Relaxed surfaces of CaRh6GeBi3 (P-6m2)

Miller indices refer to the conventional cell with roughly a = 7.7 Å, c = 4.0 Å. A slab's termination, or an adsorbate's site, needn't be the most stable one. Unless it was free, the lattice is the bulk crystal's, which may come from another functional.

A (0001) slab (6 Bi, 2 Ca, 2 Ge and 12 Rh atoms), relaxed in RPBE with the first 11 atoms held:
22
Lattice="7.7855 0 0 -3.8928 6.7424 0 0 0 21.1005" pbc="T T F"
Bi 2.208 1.275 6.094
Bi 5.578 1.275 6.094
Bi 3.893 4.193 6.094
Rh 0 2.809 6.504
Rh -1.46 5.338 6.504
Rh 1.46 5.338 6.504
Ca 0 0 8.287
Rh 3.893 0.326 8.287
Rh 2.228 3.208 8.287
Rh 5.557 3.208 8.287
Ge 0 4.495 8.287
Bi 2.205 1.273 10.314
Bi 5.58 1.273 10.314
Rh 0 2.855 10.302
Bi 3.893 4.196 10.314
Rh -1.42 5.315 10.302
Rh 1.42 5.315 10.302
Rh 3.893 0.278 12.18
Rh 2.187 3.232 12.18
Rh 5.598 3.232 12.18
Ge 0 4.495 12.262
Ca 0 0 12.381

A (0001) slab (6 Bi, 2 Ca, 2 Ge and 12 Rh atoms), relaxed in RPBE with the first 11 atoms held:
22
Lattice="7.7855 0 0 -3.8928 6.7424 0 0 0 21.1005" pbc="T T F"
Ca 0 0 6.211
Ge 0 4.495 6.325
Rh 3.893 0.282 6.42
Rh 2.191 3.23 6.42
Rh 5.595 3.23 6.42
Bi 2.196 1.268 8.287
Bi 5.589 1.268 8.287
Rh 0 2.861 8.287
Bi 3.893 4.206 8.287
Rh -1.415 5.312 8.287
Rh 1.415 5.312 8.287
Ge 0 4.495 10.174
Ca 0 0 10.435
Rh 3.893 0.499 10.392
Rh 2.379 3.122 10.392
Rh 5.407 3.122 10.392
Rh 0 2.824 11.969
Rh -1.447 5.33 11.969
Rh 1.447 5.33 11.969
Bi 2.198 1.269 12.586
Bi 5.587 1.269 12.586
Bi 3.893 4.204 12.586

A (0001) slab with CO added as an adsorbate (6 Bi, 1 C, 2 Ca, 2 Ge, 1 O and 12 Rh atoms), relaxed in RPBE with the first 11 atoms held:
24
Lattice="7.7855 0 0 -3.8928 6.7424 0 0 0 21.1005" pbc="T T F"
Bi 2.208 1.275 6.094
Bi 5.578 1.275 6.094
Bi 3.893 4.193 6.094
Rh 0 2.809 6.504
Rh -1.46 5.338 6.504
Rh 1.46 5.338 6.504
Ca 0 0 8.287
Rh 3.893 0.326 8.287
Rh 2.228 3.208 8.287
Rh 5.557 3.208 8.287
Ge 0 4.495 8.287
Bi 3.868 4.294 10.191
Bi 2.171 1.279 10.295
Rh -1.434 5.326 10.295
Rh 1.388 5.32 10.271
Bi 5.655 1.238 10.379
Rh -0.006 2.882 10.386
Rh 3.823 0.312 12.188
Rh 2.393 3.284 12.278
Rh 5.342 3.34 12.254
Ge 0.016 4.539 12.255
Ca -2.768 6.3 12.986
C 3.852 3.883 13.44
O 3.905 4.682 14.387

A (0001) slab (6 Bi, 2 Ca, 2 Ge and 12 Rh atoms), relaxed in RPBE with the first 11 atoms held:
22
Lattice="7.7855 0 0 -3.8928 6.7424 0 0 0 21.1005" pbc="T T F"
Bi 2.208 1.275 6.094
Bi 5.578 1.275 6.094
Bi 3.893 4.193 6.094
Rh 0 2.809 6.504
Rh -1.46 5.338 6.504
Rh 1.46 5.338 6.504
Ca 0 0 8.287
Rh 3.893 0.326 8.287
Rh 2.228 3.208 8.287
Rh 5.557 3.208 8.287
Ge 0 4.495 8.287
Bi 2.162 1.286 10.307
Rh -0.021 2.881 10.267
Bi 3.86 4.227 10.308
Rh -1.441 5.327 10.256
Rh 1.387 5.32 10.267
Bi 5.625 1.247 10.41
Rh 3.792 0.26 12.193
Rh 2.208 3.219 12.18
Rh 5.563 3.328 12.193
Ge 0.019 4.484 12.243
Ca -2.796 6.111 12.845
